Relaxed structures: P-421c Pd4Se(100) on F-43m InSb(110)

5 cells of Pd4Se(100) on 5 of InSb(110), with [011] along [1-1-2]; the film is strained by +3.4% and −2.3% in the plane and −0.4% along its normal. The learned potential PET-MAD placed the film on the substrate, for up to three pairs of terminations. DFT then relaxed up to 6 Å on each side of the interface, with the rest of the substrate held and the rest of the film rigid, and the same atoms of each slab alone.

The interface (50 In, 100 Pd, 50 Sb and 25 Se atoms), relaxed in r2SCAN+rVV10:
225
Lattice="4.6157 6.5275 0 -13.847 13.055 0 0 0 48" pbc="T T F"
Sb -4.616 5.098 6.537
Sb 0 5.098 6.537
Sb -9.231 11.625 6.537
Sb -4.616 11.625 6.537
Sb -9.231 18.153 6.537
In -2.311 3.734 7.355
In 2.305 3.734 7.355
In -6.926 10.262 7.355
In -2.311 10.262 7.355
In -6.926 16.789 7.355
In -4.609 6.472 9.039
In 0.006 6.472 9.039
In -9.225 13 9.039
In -4.609 13 9.039
In -9.225 19.527 9.039
Sb -6.917 8.11 9.133
Sb -2.302 8.11 9.133
Sb 2.314 8.11 9.133
Sb -11.533 14.638 9.133
Sb -6.917 14.638 9.133
In -2.308 3.264 11.407
In 2.308 3.264 11.407
Sb -4.616 4.896 11.407
Sb 0 4.896 11.407
In -6.923 9.791 11.407
In -2.308 9.791 11.407
Sb -9.231 11.423 11.407
Sb -4.616 11.423 11.407
In -6.923 16.319 11.407
Sb -9.231 17.951 11.407
In 0 0 13.715
In -4.616 6.527 13.715
In 0 6.527 13.715
Sb -6.923 8.159 13.715
Sb -2.308 8.159 13.715
Sb 2.308 8.159 13.715
In -9.231 13.055 13.715
In -4.616 13.055 13.715
Sb -11.539 14.687 13.715
Sb -6.924 14.687 13.715
In -2.308 3.264 16.023
In 2.308 3.264 16.023
Sb -4.616 4.896 16.023
Sb 0 4.896 16.023
In -6.923 9.791 16.023
In -2.308 9.791 16.023
Sb -9.231 11.423 16.023
Sb -4.616 11.423 16.023
In -6.923 16.319 16.023
Sb -9.231 17.951 16.023
In 0 0 18.331
In -4.616 6.527 18.331
In 0 6.527 18.331
Sb -6.923 8.159 18.331
Sb -2.308 8.159 18.331
Sb 2.308 8.159 18.331
In -9.231 13.055 18.331
In -4.616 13.055 18.331
Sb -11.539 14.687 18.331
Sb -6.924 14.687 18.331
In -2.308 3.264 20.638
In 2.308 3.264 20.638
Sb -4.616 4.896 20.638
Sb 0 4.896 20.638
In -6.923 9.791 20.638
In -2.308 9.791 20.638
Sb -9.231 11.423 20.638
Sb -4.616 11.423 20.638
In -6.923 16.319 20.638
Sb -9.231 17.951 20.638
In 0 0 22.946
In -4.616 6.527 22.946
In 0 6.527 22.946
Sb -6.923 8.159 22.946
Sb -2.308 8.159 22.946
Sb 2.308 8.159 22.946
In -9.231 13.055 22.946
In -4.616 13.055 22.946
Sb -11.539 14.687 22.946
Sb -6.924 14.687 22.946
Sb 0.043 4.805 25.138
In -6.887 16.465 25.072
In -2.349 3.329 25.165
In -2.358 9.84 25.224
Sb -4.643 4.964 25.271
In -6.883 9.678 25.321
Sb -9.139 11.441 25.252
Sb -4.673 11.482 25.301
In -11.497 16.211 25.349
Sb -9.257 17.966 25.276
In -0.207 5.791 27.741
Sb -7.019 15.327 27.678
Sb -2.274 2.213 27.825
In -4.285 5.726 27.982
Sb -2.176 9.111 27.977
In -9.356 12.2 27.973
In -9.122 18.695 28.024
Sb -6.833 8.829 28.111
In -4.921 12.06 28.087
Sb -11.566 15.486 28.156
Pd -9.377 9.584 28.718
Pd 2.231 6.352 28.937
Pd 0.001 8.097 28.894
Pd -2.389 11.531 28.884
Pd -2.14 4.53 29.037
Pd -9.149 14.679 28.978
Pd -4.502 9.539 29.122
Pd -0.122 1.57 29.17
Pd -7.037 11.082 29.43
Pd -11.549 13.203 29.396
Pd 0.82 4.11 29.57
Pd -6.286 13.831 29.649
Pd -7.447 16.988 29.617
Pd -2.63 7.201 29.678
Pd -3.614 13.801 29.675
Pd -5.416 7.059 29.921
Pd -10.361 17.093 29.941
Pd -0.184 10.499 29.957
Pd 2.106 8.766 30.518
Pd -9.603 11.56 30.531
Pd -4.47 11.536 30.961
Se -8.226 13.536 31.127
Se -8.803 18.716 31.072
Pd 0.087 6.645 31.23
Se -0.872 4.413 31.267
Se -6.884 8.27 31.533
Se -2.224 9.898 31.515
Pd -10.349 14.636 31.55
Pd -3.058 5.274 31.639
Pd -9.315 9.072 31.593
Pd 2.797 6.439 31.659
Pd 0.715 1.364 32.059
Pd -4.551 8.66 32.131
Pd -7.567 15.706 32.115
Pd -5.748 5.433 32.218
Pd -6.78 10.53 32.207
Pd 1.3 4.197 32.373
Pd 0.202 9.311 32.431
Pd -11.507 12.024 32.443
Pd -6.15 13.293 32.414
Pd -2.017 7.72 32.634
Pd -9.724 17.293 32.865
Pd -1.446 2.861 32.975
Pd -8.796 12.185 33.048
Pd -3.378 13.345 32.961
Se 1.528 7.559 33.528
Se -3.974 6.468 33.6
Se -10.396 10.189 33.597
Se -4.874 11.489 33.626
Se -11.378 15.478 33.616
Pd -2.675 10.342 34.097
Pd -1.816 5.36 34.255
Pd 3.763 6.699 34.271
Pd -8.234 9.29 34.273
Pd -9.166 14.604 34.264
Pd 1.056 5.483 34.784
Pd -5.406 9.4 34.784
Pd 0.132 10.705 34.784
Pd -11.868 13.316 34.784
Pd -6.33 14.622 34.784
Pd 0.464 2.652 34.975
Pd -5.998 6.569 34.975
Pd -0.46 7.874 34.975
Pd -6.921 11.791 34.975
Pd -7.845 17.013 34.975
Pd -2.349 2.497 35.527
Pd -3.272 7.718 35.527
Pd -9.734 11.635 35.527
Pd -4.195 12.94 35.527
Pd -10.657 16.857 35.527
Se -0.74 4.377 36.231
Se -7.202 8.293 36.231
Se -1.663 9.599 36.231
Se -8.125 13.515 36.231
Se -9.048 18.737 36.231
Pd -2.953 5.31 36.892
Pd 2.586 6.616 36.892
Pd -9.415 9.227 36.892
Pd -3.876 10.532 36.892
Pd -10.338 14.449 36.892
Pd 0.642 1.256 37.414
Pd -0.281 6.478 37.414
Pd -6.743 10.395 37.414
Pd -1.204 11.7 37.414
Pd -7.666 15.617 37.414
Pd 1.312 4.06 37.553
Pd -5.15 7.976 37.553
Pd 0.389 9.282 37.553
Pd -11.612 11.893 37.553
Pd -6.073 13.198 37.553
Pd -1.448 3.026 38.103
Pd -2.371 8.248 38.103
Pd -8.833 12.164 38.103
Pd -3.294 13.47 38.103
Pd -9.756 17.387 38.103
Se -4.032 6.227 38.895
Se 1.507 7.532 38.895
Se -10.494 10.143 38.895
Se -4.955 11.449 38.895
Se -11.417 15.365 38.895
Pd -1.874 5.43 39.623
Pd 3.665 6.735 39.623
Pd -8.336 9.346 39.623
Pd -2.797 10.652 39.623
Pd -9.259 14.568 39.623
Pd 0.904 5.402 39.98
Pd -5.558 9.319 39.98
Pd -0.019 10.624 39.98
Pd -12.02 13.235 39.98
Pd -6.481 14.541 39.98
Pd 0.414 2.637 40.207
Pd -6.047 6.553 40.207
Pd -0.509 7.859 40.207
Pd -6.971 11.775 40.207
Pd -7.894 16.997 40.207
Pd -2.4 2.648 40.593
Pd -3.323 7.87 40.593
Pd -9.785 11.787 40.593
Pd -4.246 13.092 40.593
Pd -10.708 17.009 40.593
Se -0.78 4.308 41.466
Se -7.242 8.225 41.466
Se -1.703 9.53 41.466
Se -8.165 13.447 41.466
Se -9.088 18.669 41.466

The strained slab of P-421c Pd4Se(100) alone (100 Pd and 25 Se atoms), relaxed in r2SCAN+rVV10:
125
Lattice="4.6157 6.5275 0 -13.847 13.055 0 0 0 25.6" pbc="T T F"
Pd -1.894 5.576 6.681
Pd 3.646 6.881 6.682
Pd -8.356 9.493 6.681
Pd -2.817 10.794 6.68
Pd -9.279 14.711 6.681
Pd -4.415 4.207 7.258
Pd 1.124 5.513 7.258
Pd -5.341 9.429 7.258
Pd -11.803 13.346 7.258
Pd -6.261 14.651 7.258
Pd 0.761 2.654 7.41
Pd -5.699 6.571 7.41
Pd -0.159 7.876 7.41
Pd -6.622 11.793 7.41
Pd -7.544 17.014 7.41
Pd -2.283 2.523 7.683
Pd -3.208 7.746 7.683
Pd -9.67 11.663 7.683
Pd -4.13 12.964 7.683
Pd -10.593 16.88 7.683
Se -0.747 4.308 8.322
Se -7.21 8.223 8.321
Se -1.669 9.529 8.322
Se -8.131 13.446 8.322
Se -9.056 18.665 8.321
Pd -2.917 5.405 9.163
Pd 2.623 6.71 9.163
Pd -9.379 9.323 9.163
Pd -3.84 10.625 9.163
Pd -10.302 14.54 9.163
Pd 0.67 1.204 9.694
Pd -0.252 6.427 9.695
Pd -6.715 10.343 9.694
Pd -1.176 11.648 9.694
Pd -7.638 15.565 9.694
Pd 1.335 4.139 9.837
Pd -5.127 8.055 9.837
Pd 0.413 9.361 9.837
Pd -11.589 11.971 9.837
Pd -6.049 13.277 9.837
Pd -1.393 3.032 10.364
Pd -2.317 8.254 10.364
Pd -8.779 12.17 10.364
Pd -3.24 13.476 10.364
Pd -9.703 17.391 10.364
Se -3.985 6.323 11.104
Se 1.554 7.628 11.104
Se -10.447 10.239 11.104
Se -4.908 11.544 11.104
Se -11.37 15.461 11.104
Pd -1.799 5.389 11.761
Pd 3.74 6.695 11.761
Pd -8.261 9.306 11.761
Pd -2.722 10.611 11.761
Pd -9.184 14.528 11.761
Pd 1.045 5.475 12.248
Pd -5.417 9.392 12.248
Pd 0.122 10.697 12.248
Pd -11.879 13.309 12.248
Pd -6.34 14.614 12.248
Pd 0.453 2.644 12.439
Pd -6.009 6.561 12.439
Pd -0.47 7.866 12.439
Pd -6.932 11.783 12.439
Pd -7.855 17.005 12.439
Pd -2.359 2.489 12.991
Pd -3.282 7.711 12.991
Pd -9.744 11.627 12.991
Pd -4.206 12.933 12.991
Pd -10.668 16.849 12.991
Se -0.751 4.369 13.695
Se -7.213 8.285 13.695
Se -1.674 9.591 13.695
Se -8.136 13.508 13.695
Se -9.059 18.729 13.695
Pd -2.964 5.302 14.356
Pd 2.575 6.608 14.356
Pd -9.426 9.219 14.356
Pd -3.887 10.524 14.356
Pd -10.349 14.441 14.356
Pd 0.631 1.248 14.879
Pd -0.292 6.47 14.879
Pd -6.754 10.387 14.879
Pd -1.215 11.692 14.879
Pd -7.677 15.609 14.879
Pd 1.301 4.052 15.017
Pd -5.161 7.968 15.017
Pd 0.378 9.274 15.017
Pd -11.623 11.885 15.017
Pd -6.084 13.191 15.017
Pd -1.458 3.018 15.568
Pd -2.381 8.24 15.568
Pd -8.843 12.157 15.568
Pd -3.305 13.462 15.568
Pd -9.767 17.379 15.568
Se -4.043 6.219 16.359
Se 1.496 7.524 16.359
Se -10.505 10.135 16.359
Se -4.966 11.441 16.359
Se -11.428 15.357 16.359
Pd -1.885 5.422 17.088
Pd 3.654 6.727 17.088
Pd -8.347 9.338 17.088
Pd -2.808 10.644 17.088
Pd -9.27 14.56 17.088
Pd 0.893 5.394 17.445
Pd -5.569 9.311 17.445
Pd -0.03 10.616 17.445
Pd -12.03 13.227 17.445
Pd -6.492 14.533 17.445
Pd 0.404 2.629 17.672
Pd -6.058 6.545 17.672
Pd -0.519 7.851 17.672
Pd -6.981 11.767 17.672
Pd -7.904 16.989 17.672
Pd -2.411 2.64 18.057
Pd -3.334 7.862 18.057
Pd -9.796 11.779 18.057
Pd -4.257 13.084 18.057
Pd -10.719 17.001 18.057
Se -0.791 4.3 18.931
Se -7.253 8.217 18.931
Se -1.714 9.522 18.931
Se -8.176 13.439 18.931
Se -9.099 18.661 18.931

The interface (50 In, 100 Pd, 50 Sb and 25 Se atoms), relaxed in r2SCAN+rVV10:
225
Lattice="4.6157 6.5275 0 -13.847 13.055 0 0 0 48" pbc="T T F"
Sb -4.616 5.098 6.701
Sb 0 5.098 6.701
Sb -9.231 11.625 6.701
Sb -4.616 11.625 6.701
Sb -9.231 18.153 6.701
In -2.311 3.734 7.518
In 2.305 3.734 7.518
In -6.926 10.262 7.518
In -2.311 10.262 7.518
In -6.926 16.789 7.518
In -4.609 6.472 9.202
In 0.006 6.472 9.202
In -9.225 13 9.202
In -4.609 13 9.202
In -9.225 19.527 9.202
Sb -6.917 8.11 9.296
Sb -2.302 8.11 9.296
Sb 2.314 8.11 9.296
Sb -11.533 14.638 9.296
Sb -6.917 14.638 9.296
In -2.308 3.264 11.57
In 2.308 3.264 11.57
Sb -4.616 4.896 11.57
Sb 0 4.896 11.57
In -6.923 9.791 11.57
In -2.308 9.791 11.57
Sb -9.231 11.423 11.57
Sb -4.616 11.423 11.57
In -6.923 16.319 11.57
Sb -9.231 17.951 11.57
In 0 0 13.878
In -4.616 6.527 13.878
In 0 6.527 13.878
Sb -6.923 8.159 13.878
Sb -2.308 8.159 13.878
Sb 2.308 8.159 13.878
In -9.231 13.055 13.878
In -4.616 13.055 13.878
Sb -11.539 14.687 13.878
Sb -6.924 14.687 13.878
In -2.308 3.264 16.186
In 2.308 3.264 16.186
Sb -4.616 4.896 16.186
Sb 0 4.896 16.186
In -6.923 9.791 16.186
In -2.308 9.791 16.186
Sb -9.231 11.423 16.186
Sb -4.616 11.423 16.186
In -6.923 16.319 16.186
Sb -9.231 17.951 16.186
In 0 0 18.494
In -4.616 6.527 18.494
In 0 6.527 18.494
Sb -6.923 8.159 18.494
Sb -2.308 8.159 18.494
Sb 2.308 8.159 18.494
In -9.231 13.055 18.494
In -4.616 13.055 18.494
Sb -11.539 14.687 18.494
Sb -6.924 14.687 18.494
In -2.308 3.264 20.802
In 2.308 3.264 20.802
Sb -4.616 4.896 20.802
Sb 0 4.896 20.802
In -6.923 9.791 20.802
In -2.308 9.791 20.802
Sb -9.231 11.423 20.802
Sb -4.616 11.423 20.802
In -6.923 16.319 20.802
Sb -9.231 17.951 20.802
In 0 0 23.11
In -4.616 6.527 23.11
In 0 6.527 23.11
Sb -6.923 8.159 23.11
Sb -2.308 8.159 23.11
Sb 2.308 8.159 23.11
In -9.231 13.055 23.11
In -4.616 13.055 23.11
Sb -11.539 14.687 23.11
Sb -6.924 14.687 23.11
Sb -9.062 11.216 25.223
In -2.438 3.19 25.418
Sb -0.087 4.803 25.445
In -6.947 16.368 25.424
Sb -4.625 5.003 25.498
In -6.606 9.717 25.477
In -2.341 9.832 25.543
Sb -4.55 11.656 25.496
In -11.487 16.363 25.462
Sb -9.209 18.128 25.557
In -4.362 7.757 26.517
In -5.058 14.172 26.811
Sb 1.658 7.593 27.453
Sb -11.08 14.486 27.611
In -8.808 12.372 27.736
In -1.064 5.614 28.017
Sb -8.056 15.119 27.973
In 4.388 6.62 28.052
Sb -7.555 9.065 28.194
Se -3.104 3.703 28.645
Sb -2.14 9.789 28.683
Se 1.717 4.124 28.892
Se -11.322 11.403 28.907
Se -5.593 12.713 29.056
Se -4.649 7.325 29.164
Pd -9.98 16.123 29.514
Pd -1.658 1.931 29.621
Pd -3.394 11.95 29.61
Pd -2.252 7.301 29.711
Pd -9.129 10.595 29.658
Pd 0.582 6.769 29.766
Pd -12.599 14.788 29.763
Pd -6.356 10.668 30.16
Pd -7.734 13.188 30.174
Pd -5.354 5.334 30.323
Pd -7.19 15.984 30.284
Pd -8.585 18.525 30.339
Pd -0.16 4.142 30.415
Pd -6.752 7.843 30.354
Pd -0.298 9.16 30.366
Pd -3.999 9.262 30.605
Pd -10.544 12.968 30.727
Pd -4.957 14.298 30.819
Pd 2.535 5.182 30.917
Pd -2.871 4.152 31.018
Se -0.658 0.649 31.565
Se -9.04 14.803 31.616
Se -1.369 5.917 31.694
Se -8.058 9.603 31.738
Se -2.52 10.994 31.814
Pd -3.693 6.821 32.189
Pd 1.732 8.056 32.177
Pd -4.74 11.893 32.2
Pd -11.217 15.76 32.162
Pd -10.249 10.598 32.254
Pd -7.532 11.824 32.688
Pd -8.49 17.014 32.72
Pd -0.14 2.729 32.776
Pd -6.571 6.614 32.805
Pd -1.022 8.011 32.802
Pd -5.928 9.401 32.898
Pd -12.475 13.336 32.922
Pd -6.95 14.613 32.916
Pd 0.613 5.578 32.962
Pd -0.359 10.772 32.962
Pd 3.332 5.694 33.495
Pd -3.205 9.516 33.531
Pd -9.677 13.44 33.496
Pd -4.14 14.719 33.534
Pd -2.175 4.445 33.568
Se 1.707 3.778 34.214
Se -4.793 7.678 34.24
Se 0.789 9.034 34.236
Se -11.291 11.615 34.213
Se -5.749 12.905 34.225
Pd -2.591 6.777 34.836
Pd 2.948 8.083 34.836
Pd -9.053 10.694 34.836
Pd -3.514 11.999 34.836
Pd -9.976 15.916 34.836
Pd 1.156 1.64 35.37
Pd -5.306 5.557 35.37
Pd 0.232 6.862 35.37
Pd -6.229 10.779 35.37
Pd -7.153 16.001 35.37
Pd -0.359 4.031 35.561
Pd -6.821 7.947 35.561
Pd -1.283 9.253 35.561
Pd -7.745 13.169 35.561
Pd -8.668 18.392 35.561
Pd -3.172 3.876 36.113
Pd 2.367 5.181 36.113
Pd -4.095 9.098 36.113
Pd -10.557 13.014 36.113
Pd -5.018 14.319 36.113
Se -1.603 5.777 36.804
Se 3.935 7.083 36.804
Se -8.065 9.694 36.804
Se -2.526 10.999 36.804
Se -8.988 14.916 36.804
Pd -3.884 6.707 37.575
Pd 1.654 8.013 37.575
Pd -10.346 10.624 37.575
Pd -4.808 11.93 37.575
Pd -11.27 15.846 37.575
Pd -0.228 2.6 37.979
Pd -6.69 6.516 37.979
Pd -1.151 7.822 37.979
Pd -7.613 11.738 37.979
Pd -8.536 16.96 37.979
Pd 0.462 5.282 38.053
Pd -5.999 9.199 38.053
Pd -0.461 10.504 38.053
Pd -12.461 13.115 38.053
Pd -6.923 14.421 38.053
Pd -2.358 4.426 38.68
Pd 3.181 5.731 38.68
Pd -8.819 8.342 38.68
Pd -3.281 9.648 38.68
Pd -9.743 13.564 38.68
Se 1.883 3.832 39.753
Se -4.579 7.749 39.753
Se 0.96 9.054 39.753
Se -11.041 11.665 39.753
Se -5.502 12.971 39.753
Pd -1.484 1.529 40.238
Pd -2.407 6.751 40.238
Pd -8.869 10.668 40.238
Pd -3.33 11.973 40.238
Pd -9.793 15.89 40.238
Pd -5.205 5.496 40.27
Pd 0.333 6.801 40.27
Pd -6.129 10.718 40.27
Pd -12.591 14.634 40.27
Pd -7.052 15.94 40.27
Pd -0.38 4.151 40.526
Pd -6.842 8.068 40.526
Pd -1.303 9.373 40.526
Pd -7.765 13.29 40.526
Pd -8.688 18.512 40.526
Pd -2.958 4.214 41.298
Pd 2.581 5.519 41.298
Pd -3.881 9.436 41.298
Pd -10.343 13.352 41.298
Pd -4.804 14.658 41.298

The strained slab of P-421c Pd4Se(100) alone (100 Pd and 25 Se atoms), relaxed in r2SCAN+rVV10:
125
Lattice="4.6157 6.5275 0 -13.847 13.055 0 0 0 25.6" pbc="T T F"
Se 1.686 3.76 6.672
Se -4.776 7.677 6.672
Se 0.763 8.982 6.672
Se -11.238 11.594 6.672
Se -5.699 12.898 6.672
Pd -1.666 1.746 7.436
Pd -2.588 6.969 7.436
Pd -9.05 10.885 7.436
Pd -3.512 12.191 7.436
Pd -9.973 16.107 7.436
Pd 1.202 1.7 7.906
Pd -5.26 5.617 7.906
Pd 0.279 6.922 7.906
Pd -6.183 10.839 7.906
Pd -7.106 16.061 7.906
Pd -0.221 4.049 8.122
Pd -6.682 7.966 8.122
Pd -1.144 9.271 8.122
Pd -7.605 13.188 8.122
Pd -8.529 18.41 8.122
Pd -3.135 3.932 8.485
Pd 2.404 5.237 8.485
Pd -4.058 9.154 8.485
Pd -10.52 13.071 8.485
Pd -4.981 14.376 8.485
Se -1.554 5.735 9.232
Se 3.985 7.041 9.232
Se -8.015 9.652 9.232
Se -2.477 10.958 9.232
Se -8.938 14.874 9.232
Pd -3.75 6.733 9.958
Pd 1.789 8.038 9.958
Pd -10.211 10.65 9.958
Pd -4.673 11.955 9.958
Pd -11.135 15.871 9.958
Pd -0.154 2.656 10.493
Pd -6.616 6.572 10.493
Pd -1.077 7.878 10.493
Pd -7.539 11.794 10.493
Pd -8.462 17.016 10.493
Pd 0.487 5.531 10.607
Pd -5.974 9.447 10.607
Pd -0.435 10.753 10.607
Pd -12.436 13.364 10.608
Pd -6.897 14.669 10.607
Pd -2.264 4.369 11.162
Pd 3.274 5.675 11.162
Pd -8.726 8.286 11.162
Pd -3.188 9.591 11.162
Pd -9.649 13.508 11.162
Se 1.653 3.792 11.905
Se -4.808 7.709 11.905
Se 0.73 9.014 11.905
Se -11.27 11.625 11.905
Se -5.731 12.931 11.905
Pd -2.609 6.777 12.511
Pd 2.93 8.082 12.511
Pd -9.071 10.693 12.511
Pd -3.532 11.999 12.511
Pd -9.994 15.915 12.511
Pd 1.138 1.64 13.046
Pd -5.324 5.556 13.046
Pd 0.215 6.862 13.046
Pd -6.247 10.778 13.046
Pd -7.17 16 13.046
Pd -0.377 4.03 13.237
Pd -6.839 7.947 13.237
Pd -1.3 9.252 13.237
Pd -7.762 13.169 13.237
Pd -8.685 18.391 13.237
Pd -3.189 3.875 13.788
Pd 2.349 5.18 13.788
Pd -4.113 9.097 13.788
Pd -10.575 13.013 13.788
Pd -5.036 14.319 13.788
Se -1.621 5.777 14.48
Se 3.918 7.082 14.48
Se -8.083 9.693 14.48
Se -2.544 10.998 14.48
Se -9.006 14.915 14.48
Pd -3.902 6.707 15.251
Pd 1.637 8.012 15.251
Pd -10.364 10.623 15.251
Pd -4.825 11.929 15.251
Pd -11.287 15.845 15.251
Pd -0.246 2.599 15.655
Pd 0.445 5.281 15.728
Pd -6.708 6.516 15.655
Pd -1.169 7.821 15.655
Pd -6.017 9.198 15.728
Pd -0.479 10.503 15.728
Pd -7.631 11.738 15.655
Pd -12.479 13.114 15.728
Pd -6.94 14.42 15.728
Pd -8.554 16.96 15.655
Pd -2.375 4.425 16.355
Pd 3.163 5.731 16.355
Pd -8.837 8.342 16.355
Pd -3.299 9.647 16.355
Pd -9.761 13.564 16.355
Se 1.865 3.831 17.428
Se -4.596 7.748 17.428
Se 0.942 9.053 17.428
Se -11.058 11.665 17.428
Se -5.52 12.97 17.428
Pd -1.502 1.529 17.913
Pd -5.223 5.495 17.945
Pd -2.425 6.751 17.913
Pd 0.315 6.8 17.945
Pd -8.887 10.667 17.913
Pd -6.146 10.717 17.945
Pd -3.348 11.973 17.913
Pd -12.608 14.633 17.945
Pd -9.81 15.889 17.913
Pd -7.07 15.939 17.945
Pd -0.398 4.151 18.201
Pd -6.86 8.067 18.201
Pd -1.321 9.373 18.201
Pd -7.783 13.289 18.201
Pd -8.706 18.511 18.201
Pd -2.976 4.213 18.973
Pd 2.563 5.519 18.973
Pd -3.899 9.435 18.973
Pd -10.361 13.352 18.973
Pd -4.822 14.657 18.973
